Relaxed crystal structures

Rb2CoCl2F4 (I4/mmm), relaxed in r2SCAN+U:
{"group": "I4/mmm", "cell": {"a": 6.617, "c": 8.027}, "sites": [["Rb", "4d", 0, 0.5, 0.25], ["Co", "2a", 0, 0, 0], ["Cl", "4e", 0, 0, 0.2817], ["F", "8h", 0.1907, 0.1907, 0]]}

CoMn2F6 (P-1), relaxed in r2SCAN+U:
{"group": "P-1", "cell": {"a": 6.416, "b": 9.605, "c": 4.27, "alpha": 89.73, "beta": 90.37, "gamma": 120.07}, "sites": [["Co", "1a", 0, 0, 0], ["Co", "1f", 0.5, 0, 0.5], ["Mn", "2i", -0.0022, 0.3256, 0.4909], ["Mn", "2i", 0.4883, 0.3231, 0.5086], ["F", "2i", 0.1618, 0.214, 0.2406], ["F", "2i", 0.6769, 0.9007, 0.253], ["F", "2i", 0.1699, 0.8966, 0.2571], ["F", "2i", 0.6553, 0.2116, 0.275], ["F", "2i", 0.1676, 0.5595, 0.2743], ["F", "2i", 0.6676, 0.5562, 0.2771]]}

CoMn2F6 (P2/m), relaxed in r2SCAN+U:
{"group": "P2/m", "cell": {"a": 5.547, "b": 9.586, "c": 4.311, "beta": 89.84}, "sites": [["Co", "1a", 0, 0, 0], ["Co", "1h", 0.5, 0.5, 0.5], ["Mn", "2l", 0.5, 0.1603, 0.5], ["Mn", "2k", 0, 0.3264, 0.5], ["F", "2m", 0.3243, 0, 0.2497], ["F", "4o", 0.837, 0.1587, 0.2491], ["F", "4o", 0.3381, 0.3332, 0.2785], ["F", "2n", 0.826, 0.5, 0.2798]]}

K2CoMnF6 (Fm-3m), relaxed in r2SCAN+U:
{"group": "Fm-3m", "cell": {"a": 8.25}, "sites": [["K", "8c", 0.25, 0.25, 0.25], ["Co", "4a", 0, 0, 0], ["Mn", "4b", 0.5, 0.5, 0.5], ["F", "24e", 0.2465, 0, 0]]}

CoMn2HF5 (P2/m), relaxed in r2SCAN+U:
{"group": "P2/m", "cell": {"a": 5.433, "b": 9.493, "c": 4.282, "beta": 95.07}, "sites": [["Co", "1a", 0, 0, 0], ["Co", "1h", 0.5, 0.5, 0.5], ["Mn", "2l", 0.5, 0.1475, 0.5], ["Mn", "2k", 0, 0.3236, 0.5], ["H", "2m", 0.3107, 0, 0.2626], ["F", "4o", 0.8247, 0.154, 0.2423], ["F", "4o", 0.3278, 0.3273, 0.2791], ["F", "2n", 0.8121, 0.5, 0.2766]]}
